Relaxed structures from a DFT study of Mg on Ru's site at the prismatic ⟨a⟩ edge dislocation in Ru (P63/mmc)

They can include metastable forms and reference structures, such as a clean host or a free molecule. Learned potentials proposed many of the starting structures, and made any amorphous part.

The defect in the dipole's cell (MgRu647), relaxed in PBEsol with the first 418 atoms held:
648
Lattice="36.5623 0 0 1.2785 27.9945 0 0 0 8.4954" pbc="T T T"
Ru 16.396 1.511 0.001
Ru 13.59 1.647 0.001
Ru 35.95 1.571 0.001
Ru 2.203 1.706 0.001
Ru 5.069 1.844 0.001
Ru 10.767 1.772 0.001
Ru 7.897 1.909 0.001
Ru 20.654 3.629 0.001
Ru 17.89 3.741 0.001
Ru 31.65 3.666 0.001
Ru 34.426 3.784 0.001
Ru 0.657 3.914 0.001
Ru 15.121 3.865 0.001
Ru 12.313 3.998 0.001
Ru 3.474 4.056 0.001
Ru 9.509 4.143 0.001
Ru 6.395 4.243 0.001
Ru 22.066 5.915 0.001
Ru 24.777 5.869 0.001
Ru 27.488 5.876 0.001
Ru 30.207 5.932 0.001
Ru 19.352 6 0.001
Ru 32.933 6.026 0.001
Ru 16.627 6.112 0.001
Ru 35.669 6.143 0.001
Ru 13.882 6.231 0.001
Ru 1.887 6.271 0.001
Ru 4.671 6.44 0
Ru 8.126 6.424 0.002
Ru 11.076 6.373 0.001
Ru 23.445 8.224 0.001
Ru 26.122 8.202 0.002
Ru 28.802 8.229 0.001
Ru 20.774 8.295 0.001
Ru 31.477 8.304 0.001
Ru 18.115 8.397 0.001
Ru 34.137 8.417 0.001
Ru 15.479 8.521 0.001
Ru 36.764 8.554 0.001
Ru 2.775 8.739 0.001
Ru 12.884 8.674 0.001
Ru 5.314 8.927 0
Ru 10.343 8.872 0.001
Ru 7.816 8.973 0
Ru 24.787 10.545 0.002
Ru 27.44 10.544 0.001
Ru 22.142 10.601 0.001
Ru 30.089 10.6 0.002
Ru 19.509 10.702 0.001
Ru 32.725 10.705 0.001
Ru 16.89 10.828 0.001
Ru 35.343 10.842 0.001
Ru 1.378 11.002 0.001
Ru 14.286 10.968 0.001
Ru 11.699 11.111 0
Ru 3.963 11.15 0
Ru 9.12 11.232 0
Ru 6.54 11.268 0
Ru 20.863 13.015 0.002
Ru 18.256 13.143 0.001
Ru 33.964 13.14 0.001
Ru 15.657 13.281 0.001
Ru 36.562 13.297 0.001
Ru 2.6 13.446 0.001
Ru 13.059 13.422 0.001
Ru 10.453 13.534 0
Ru 5.211 13.555 0
Ru 7.834 13.588 0
Ru 17.01 15.596 0.001
Ru 1.245 15.732 0.001
Ru 14.404 15.726 0.001
Ru 3.868 15.844 0.001
Ru 11.784 15.834 0.001
Ru 6.508 15.903 0
Ru 9.151 15.898 0
Ru 15.769 18.034 0.001
Ru 2.503 18.141 0.001
Ru 13.133 18.141 0.001
Ru 5.159 18.216 0.001
Ru 7.822 18.243 0
Ru 10.483 18.217 0.001
Ru 14.523 20.439 0.001
Ru 3.776 20.514 0.001
Ru 11.845 20.524 0.001
Ru 6.469 20.566 0.001
Ru 9.158 20.57 0.001
Ru 15.982 22.708 0.001
Ru 2.343 22.786 0.001
Ru 13.249 22.813 0.001
Ru 5.077 22.868 0.001
Ru 7.804 22.904 0.001
Ru 10.526 22.884 0.001
Ru 3.651 25.136 0.001
Ru 14.694 25.067 0.001
Ru 6.417 25.216 0.001
Ru 9.171 25.229 0.001
Ru 11.925 25.176 0.001
Ru 16.175 27.292 0.001
Ru 2.173 27.36 0.001
Ru 13.38 27.418 0.001
Ru 4.981 27.483 0.001
Ru 10.567 27.534 0.001
Ru 7.786 27.562 0.001
Ru 14.957 0.839 2.125
Ru 0.827 0.902 2.125
Ru 3.659 1.037 2.125
Ru 12.157 0.965 2.125
Ru 6.496 1.134 2.125
Ru 9.307 1.102 2.125
Ru 19.245 2.928 2.125
Ru 16.472 3.05 2.125
Ru 33.07 2.978 2.125
Ru 35.86 3.106 2.125
Ru 2.108 3.243 2.125
Ru 13.678 3.187 2.125
Ru 10.872 3.315 2.124
Ru 4.968 3.399 2.125
Ru 7.934 3.515 2.124
Ru 23.413 5.112 2.125
Ru 26.134 5.093 2.125
Ru 28.861 5.13 2.125
Ru 20.689 5.183 2.125
Ru 31.595 5.213 2.125
Ru 17.957 5.288 2.125
Ru 34.339 5.323 2.125
Ru 0.541 5.446 2.125
Ru 15.217 5.404 2.125
Ru 12.43 5.527 2.125
Ru 3.346 5.568 2.125
Ru 6.318 5.638 2.125
Ru 9.603 5.611 2.124
Ru 24.779 7.427 2.125
Ru 27.469 7.432 2.125
Ru 22.092 7.472 2.125
Ru 30.161 7.484 2.125
Ru 19.414 7.556 2.125
Ru 32.845 7.577 2.125
Ru 16.748 7.666 2.125
Ru 35.508 7.695 2.125
Ru 1.57 7.84 2.125
Ru 14.112 7.795 2.125
Ru 4.108 8.04 2.125
Ru 6.596 8.019 2.122
Ru 11.534 7.96 2.124
Ru 9.025 8.075 2.125
Ru 23.453 9.779 2.125
Ru 26.115 9.755 2.125
Ru 28.778 9.782 2.125
Ru 20.803 9.855 2.125
Ru 31.433 9.858 2.125
Ru 18.169 9.961 2.125
Ru 34.069 9.974 2.125
Ru 15.552 10.085 2.125
Ru 36.681 10.11 2.125
Ru 12.957 10.219 2.124
Ru 2.706 10.267 2.124
Ru 5.28 10.43 2.124
Ru 10.38 10.374 2.124
Ru 7.823 10.495 2.124
Ru 22.152 12.162 2.125
Ru 19.533 12.269 2.125
Ru 32.691 12.267 2.125
Ru 16.926 12.399 2.125
Ru 35.298 12.409 2.125
Ru 14.328 12.541 2.125
Ru 1.331 12.571 2.125
Ru 3.927 12.704 2.124
Ru 11.735 12.678 2.124
Ru 6.529 12.803 2.124
Ru 9.135 12.777 2.124
Ru 18.28 14.714 2.125
Ru 15.679 14.852 2.125
Ru 36.534 14.86 2.125
Ru 2.579 14.997 2.124
Ru 13.073 14.981 2.124
Ru 5.198 15.096 2.124
Ru 7.83 15.126 2.124
Ru 10.457 15.081 2.124
Ru 17.046 17.167 2.125
Ru 1.212 17.295 2.125
Ru 14.427 17.294 2.125
Ru 3.847 17.399 2.124
Ru 11.796 17.395 2.124
Ru 6.497 17.454 2.124
Ru 9.149 17.451 2.124
Ru 15.822 19.598 2.125
Ru 2.46 19.695 2.125
Ru 13.163 19.7 2.124
Ru 5.136 19.769 2.124
Ru 7.815 19.795 2.124
Ru 10.493 19.772 2.124
Ru 14.585 21.995 2.125
Ru 3.73 22.066 2.125
Ru 6.45 22.121 2.124
Ru 9.16 22.127 2.124
Ru 11.872 22.081 2.124
Ru 2.289 24.333 2.125
Ru 16.049 24.255 2.125
Ru 5.052 24.422 2.124
Ru 10.537 24.442 2.125
Ru 13.284 24.367 2.125
Ru 7.796 24.463 2.124
Ru 17.544 26.485 2.125
Ru 14.748 26.611 2.125
Ru 37.363 26.559 2.125
Ru 3.606 26.682 2.125
Ru 11.949 26.733 2.125
Ru 6.4 26.777 2.125
Ru 9.174 26.795 2.124
Ru 16.396 1.511 4.249
Ru 13.59 1.647 4.249
Ru 35.95 1.571 4.249
Ru 2.203 1.706 4.249
Ru 5.069 1.844 4.248
Ru 10.767 1.772 4.249
Ru 7.897 1.909 4.248
Ru 20.654 3.629 4.249
Ru 17.89 3.741 4.249
Ru 31.65 3.666 4.249
Ru 34.426 3.784 4.249
Ru 0.657 3.914 4.249
Ru 15.121 3.864 4.249
Ru 12.313 3.998 4.249
Ru 3.474 4.056 4.248
Ru 9.509 4.143 4.249
Ru 6.395 4.243 4.249
Ru 22.066 5.915 4.249
Ru 24.777 5.869 4.249
Ru 27.488 5.876 4.249
Ru 30.207 5.932 4.249
Ru 19.352 6 4.249
Ru 32.933 6.026 4.249
Ru 16.627 6.112 4.249
Ru 35.669 6.143 4.249
Ru 13.882 6.231 4.248
Ru 1.887 6.271 4.248
Ru 4.671 6.439 4.248
Ru 8.126 6.424 4.25
Ru 11.076 6.373 4.249
Ru 23.445 8.224 4.249
Ru 26.122 8.202 4.249
Ru 28.802 8.229 4.249
Ru 20.774 8.295 4.249
Ru 31.477 8.304 4.249
Ru 18.115 8.397 4.249
Ru 34.137 8.417 4.249
Ru 15.479 8.521 4.249
Ru 36.764 8.554 4.249
Ru 2.775 8.739 4.248
Ru 12.884 8.674 4.248
Ru 5.314 8.927 4.248
Ru 10.343 8.872 4.249
Ru 7.816 8.973 4.247
Ru 24.787 10.545 4.249
Ru 27.44 10.544 4.249
Ru 22.142 10.601 4.249
Ru 30.089 10.6 4.249
Ru 19.509 10.702 4.249
Ru 32.725 10.705 4.249
Ru 16.89 10.828 4.249
Ru 35.343 10.842 4.249
Ru 1.378 11.002 4.248
Ru 14.286 10.968 4.249
Ru 11.699 11.111 4.248
Ru 3.963 11.15 4.248
Ru 9.12 11.232 4.248
Ru 6.54 11.268 4.248
Ru 20.863 13.015 4.249
Ru 18.256 13.143 4.249
Ru 33.964 13.14 4.249
Ru 15.657 13.281 4.249
Ru 36.562 13.297 4.249
Ru 2.6 13.446 4.248
Ru 13.059 13.422 4.248
Ru 10.453 13.534 4.248
Ru 5.211 13.555 4.248
Ru 7.834 13.588 4.248
Ru 17.01 15.596 4.249
Ru 1.245 15.732 4.248
Ru 14.404 15.726 4.248
Ru 3.868 15.844 4.248
Ru 11.784 15.834 4.248
Ru 6.508 15.903 4.248
Ru 9.151 15.898 4.248
Ru 15.769 18.034 4.249
Ru 2.503 18.141 4.248
Ru 13.133 18.141 4.248
Ru 5.159 18.216 4.248
Ru 7.822 18.243 4.248
Ru 10.483 18.217 4.248
Ru 14.523 20.439 4.248
Ru 3.776 20.514 4.248
Ru 11.845 20.524 4.248
Ru 6.469 20.566 4.248
Ru 9.158 20.57 4.248
Ru 15.982 22.708 4.249
Ru 2.343 22.786 4.249
Ru 13.249 22.813 4.248
Ru 5.077 22.868 4.248
Ru 7.804 22.904 4.248
Ru 10.526 22.884 4.248
Ru 3.651 25.136 4.249
Ru 14.694 25.067 4.249
Ru 6.417 25.216 4.248
Ru 9.171 25.229 4.248
Ru 11.925 25.176 4.248
Ru 16.175 27.292 4.249
Ru 2.173 27.36 4.249
Ru 13.38 27.418 4.249
Ru 4.981 27.483 4.249
Ru 10.567 27.534 4.248
Ru 7.786 27.562 4.248
Ru 14.957 0.839 6.372
Ru 0.827 0.902 6.372
Ru 3.659 1.037 6.372
Ru 12.157 0.965 6.373
Ru 6.496 1.134 6.372
Ru 9.307 1.102 6.372
Ru 19.245 2.928 6.373
Ru 16.472 3.05 6.373
Ru 33.07 2.978 6.373
Ru 35.86 3.106 6.372
Ru 2.108 3.243 6.372
Ru 13.678 3.187 6.373
Ru 10.872 3.315 6.372
Ru 4.968 3.399 6.372
Ru 7.934 3.515 6.372
Ru 23.413 5.112 6.373
Ru 26.134 5.093 6.373
Ru 28.861 5.13 6.373
Ru 20.689 5.183 6.373
Ru 31.595 5.213 6.373
Ru 17.957 5.288 6.373
Ru 34.339 5.323 6.372
Ru 0.541 5.446 6.372
Ru 15.217 5.404 6.373
Ru 12.43 5.527 6.373
Ru 3.346 5.568 6.373
Ru 6.318 5.638 6.373
Ru 9.602 5.611 6.372
Ru 24.779 7.427 6.373
Ru 27.469 7.432 6.373
Ru 22.092 7.472 6.373
Ru 30.161 7.484 6.373
Ru 19.414 7.556 6.373
Ru 32.845 7.577 6.372
Ru 16.748 7.666 6.373
Ru 35.508 7.695 6.373
Ru 1.57 7.84 6.373
Ru 14.112 7.795 6.372
Ru 4.108 8.04 6.372
Ru 6.596 8.019 6.37
Ru 11.534 7.96 6.372
Ru 9.025 8.075 6.372
Ru 23.453 9.779 6.373
Ru 26.115 9.755 6.373
Ru 28.778 9.782 6.373
Ru 20.803 9.855 6.373
Ru 31.433 9.858 6.373
Ru 18.169 9.961 6.373
Ru 34.069 9.974 6.373
Ru 15.552 10.085 6.372
Ru 36.681 10.11 6.372
Ru 12.957 10.219 6.372
Ru 2.706 10.267 6.372
Ru 5.28 10.43 6.371
Ru 10.38 10.374 6.372
Ru 7.823 10.495 6.371
Ru 22.152 12.162 6.373
Ru 19.533 12.269 6.373
Ru 32.691 12.267 6.373
Ru 16.926 12.399 6.372
Ru 35.298 12.409 6.372
Ru 14.328 12.541 6.372
Ru 1.331 12.571 6.372
Ru 3.927 12.704 6.372
Ru 11.735 12.678 6.372
Ru 6.529 12.803 6.371
Ru 9.135 12.777 6.371
Ru 18.28 14.714 6.372
Ru 15.679 14.852 6.372
Ru 36.534 14.86 6.372
Ru 2.579 14.997 6.372
Ru 13.073 14.981 6.372
Ru 5.198 15.096 6.371
Ru 7.83 15.126 6.372
Ru 10.457 15.081 6.371
Ru 17.046 17.167 6.372
Ru 1.212 17.295 6.372
Ru 14.427 17.294 6.372
Ru 3.847 17.399 6.372
Ru 11.796 17.395 6.372
Ru 6.497 17.454 6.372
Ru 9.149 17.451 6.372
Ru 15.822 19.598 6.372
Ru 2.46 19.695 6.372
Ru 13.163 19.7 6.372
Ru 5.136 19.769 6.372
Ru 7.815 19.795 6.372
Ru 10.493 19.772 6.372
Ru 14.585 21.995 6.372
Ru 3.73 22.066 6.372
Ru 6.45 22.121 6.372
Ru 9.16 22.127 6.372
Ru 11.872 22.081 6.372
Ru 2.289 24.333 6.372
Ru 16.049 24.255 6.372
Ru 5.052 24.422 6.372
Ru 10.537 24.442 6.372
Ru 13.284 24.367 6.372
Ru 7.796 24.463 6.372
Ru 17.544 26.485 6.372
Ru 14.748 26.611 6.372
Ru 37.363 26.559 6.372
Ru 3.606 26.682 6.372
Ru 11.949 26.733 6.372
Ru 6.4 26.777 6.372
Ru 9.174 26.795 6.372
Ru 24.764 1.208 0.001
Ru 27.538 1.226 0.001
Ru 21.981 1.267 0.001
Ru 30.34 1.318 0.001
Ru 19.19 1.384 0.001
Ru 33.136 1.438 0.001
Ru 26.143 3.536 0.001
Ru 23.402 3.553 0.001
Ru 28.886 3.575 0.002
Ru 23.479 12.916 0.002
Ru 26.106 12.87 0.002
Ru 28.738 12.901 0.002
Ru 31.358 12.998 0.001
Ru 24.802 15.216 0.002
Ru 27.408 15.197 0.002
Ru 22.203 15.322 0.001
Ru 30.013 15.282 0.002
Ru 32.607 15.427 0.001
Ru 19.609 15.453 0.001
Ru 35.201 15.589 0.001
Ru 26.118 17.521 0.002
Ru 28.671 17.548 0.002
Ru 23.561 17.623 0.002
Ru 31.234 17.729 0.002
Ru 20.982 17.775 0.001
Ru 18.385 17.909 0.001
Ru 33.82 17.885 0.001
Ru 36.431 18.025 0.001
Ru 27.378 19.863 0.002
Ru 22.399 20.03 0.001
Ru 24.93 19.976 0.001
Ru 29.828 19.98 0.001
Ru 19.827 20.199 0.001
Ru 32.376 20.155 0.001
Ru 17.189 20.328 0.001
Ru 34.991 20.303 0.001
Ru 1.092 20.422 0.001
Ru 24.331 22.363 0.001
Mg 27.484 22.376 0
Ru 30.632 22.406 0.001
Ru 21.501 22.473 0.001
Ru 18.719 22.589 0.001
Ru 33.385 22.554 0.001
Ru 36.162 22.675 0.001
Ru 25.886 24.566 0.002
Ru 29.028 24.625 0.001
Ru 23.075 24.678 0.001
Ru 20.245 24.81 0.001
Ru 31.819 24.754 0.001
Ru 17.468 24.945 0.001
Ru 34.649 24.891 0.001
Ru 37.429 25.02 0.001
Ru 27.436 26.84 0.001
Ru 24.636 26.907 0.001
Ru 21.78 27.026 0.001
Ru 30.27 26.961 0.001
Ru 33.112 27.091 0.001
Ru 18.979 27.159 0.001
Ru 35.923 27.229 0.001
Ru 26.15 0.435 2.123
Ru 23.365 0.473 2.125
Ru 28.964 0.525 2.123
Ru 20.557 0.578 2.123
Ru 31.765 0.635 2.124
Ru 17.763 0.704 2.125
Ru 34.579 0.77 2.125
Ru 22.012 2.821 2.125
Ru 24.77 2.771 2.126
Ru 27.521 2.784 2.126
Ru 30.29 2.864 2.124
Ru 24.785 12.099 2.125
Ru 27.429 12.094 2.126
Ru 30.068 12.153 2.125
Ru 26.102 14.408 2.124
Ru 28.727 14.44 2.125
Ru 23.484 14.463 2.126
Ru 31.339 14.547 2.125
Ru 20.878 14.574 2.125
Ru 33.938 14.7 2.125
Ru 27.399 16.73 2.127
Ru 24.819 16.764 2.123
Ru 29.981 16.836 2.127
Ru 22.241 16.887 2.125
Ru 19.65 17.025 2.125
Ru 32.562 16.995 2.125
Ru 35.159 17.154 2.125
Ru 26.119 19.03 2.126
Ru 28.639 19.048 2.129
Ru 23.598 19.126 2.115
Ru 21.053 19.32 2.127
Ru 31.169 19.251 2.123
Ru 33.739 19.441 2.126
Ru 18.459 19.473 2.125
Ru 36.364 19.582 2.125
Ru 22.823 21.609 2.121
Ru 32.06 21.717 2.132
Ru 20.054 21.766 2.125
Ru 17.308 21.881 2.124
Ru 34.826 21.856 2.124
Ru 1.005 21.972 2.125
Ru 24.413 23.833 2.12
Ru 30.445 23.922 2.119
Ru 21.623 24.003 2.124
Ru 18.813 24.128 2.125
Ru 33.283 24.087 2.127
Ru 36.074 24.212 2.124
Ru 26.008 26.099 2.135
Ru 23.18 26.223 2.126
Ru 28.896 26.166 2.126
Ru 20.34 26.348 2.125
Ru 31.725 26.288 2.126
Ru 34.555 26.426 2.125
Ru 29.199 21.547 2.16
Ru 27.563 23.851 2.195
Ru 25.876 21.573 2.294
Ru 24.768 1.206 4.249
Ru 27.536 1.221 4.249
Ru 21.982 1.268 4.249
Ru 30.342 1.322 4.249
Ru 19.191 1.385 4.249
Ru 33.136 1.437 4.249
Ru 26.142 3.537 4.249
Ru 23.4 3.555 4.249
Ru 28.889 3.576 4.249
Ru 23.478 12.916 4.249
Ru 26.105 12.87 4.249
Ru 28.738 12.899 4.249
Ru 31.357 12.998 4.249
Ru 24.802 15.22 4.249
Ru 27.407 15.194 4.249
Ru 22.202 15.318 4.249
Ru 30.012 15.286 4.249
Ru 32.607 15.426 4.249
Ru 19.61 15.453 4.249
Ru 35.201 15.589 4.249
Ru 26.117 17.501 4.249
Ru 23.56 17.626 4.249
Ru 28.66 17.552 4.25
Ru 31.234 17.726 4.249
Ru 20.981 17.774 4.249
Ru 18.386 17.909 4.249
Ru 33.82 17.887 4.249
Ru 36.431 18.025 4.249
Ru 24.917 19.909 4.248
Ru 29.83 19.948 4.249
Ru 22.408 20.035 4.249
Ru 19.826 20.202 4.249
Ru 32.37 20.153 4.249
Ru 17.189 20.328 4.249
Ru 34.992 20.304 4.249
Ru 1.092 20.422 4.249
Ru 24.29 22.382 4.249
Ru 27.619 22.412 4.248
Ru 30.574 22.422 4.249
Ru 21.499 22.47 4.248
Ru 18.716 22.59 4.249
Ru 33.396 22.554 4.249
Ru 36.16 22.675 4.249
Ru 25.935 24.501 4.249
Ru 29.026 24.632 4.249
Ru 23.076 24.685 4.249
Ru 31.81 24.746 4.249
Ru 20.249 24.81 4.249
Ru 17.466 24.945 4.248
Ru 34.649 24.894 4.249
Ru 37.429 25.02 4.249
Ru 24.619 26.909 4.249
Ru 27.44 26.86 4.249
Ru 21.777 27.03 4.249
Ru 30.292 26.979 4.249
Ru 33.109 27.091 4.249
Ru 18.979 27.159 4.249
Ru 35.924 27.229 4.249
Ru 27.349 19.984 4.252
Ru 25.874 21.571 6.202
Ru 29.198 21.547 6.338
Ru 27.561 23.85 6.301
Ru 26.15 0.435 6.375
Ru 23.365 0.473 6.373
Ru 28.964 0.525 6.375
Ru 20.557 0.578 6.374
Ru 31.765 0.635 6.374
Ru 17.763 0.704 6.372
Ru 34.578 0.77 6.372
Ru 22.012 2.821 6.373
Ru 24.77 2.77 6.372
Ru 27.521 2.784 6.372
Ru 30.29 2.864 6.373
Ru 24.785 12.098 6.373
Ru 27.429 12.094 6.373
Ru 30.068 12.153 6.373
Ru 26.102 14.408 6.374
Ru 28.726 14.44 6.373
Ru 23.484 14.463 6.372
Ru 31.339 14.547 6.373
Ru 20.878 14.574 6.373
Ru 33.938 14.7 6.373
Ru 27.399 16.73 6.372
Ru 24.819 16.764 6.375
Ru 29.981 16.835 6.372
Ru 22.241 16.887 6.373
Ru 19.65 17.025 6.373
Ru 32.562 16.995 6.373
Ru 35.159 17.154 6.372
Ru 26.118 19.03 6.372
Ru 28.638 19.048 6.37
Ru 23.598 19.126 6.382
Ru 21.053 19.32 6.371
Ru 31.169 19.251 6.375
Ru 33.739 19.441 6.372
Ru 18.459 19.473 6.373
Ru 36.364 19.582 6.373
Ru 22.823 21.61 6.376
Ru 32.06 21.717 6.366
Ru 20.055 21.766 6.373
Ru 17.308 21.881 6.373
Ru 34.826 21.856 6.373
Ru 1.006 21.972 6.372
Ru 24.414 23.833 6.377
Ru 30.445 23.922 6.379
Ru 21.623 24.003 6.373
Ru 18.813 24.129 6.372
Ru 33.283 24.087 6.37
Ru 36.074 24.212 6.373
Ru 26.008 26.099 6.363
Ru 23.179 26.223 6.371
Ru 28.896 26.166 6.372
Ru 20.34 26.348 6.372
Ru 31.725 26.288 6.371
Ru 34.556 26.426 6.372
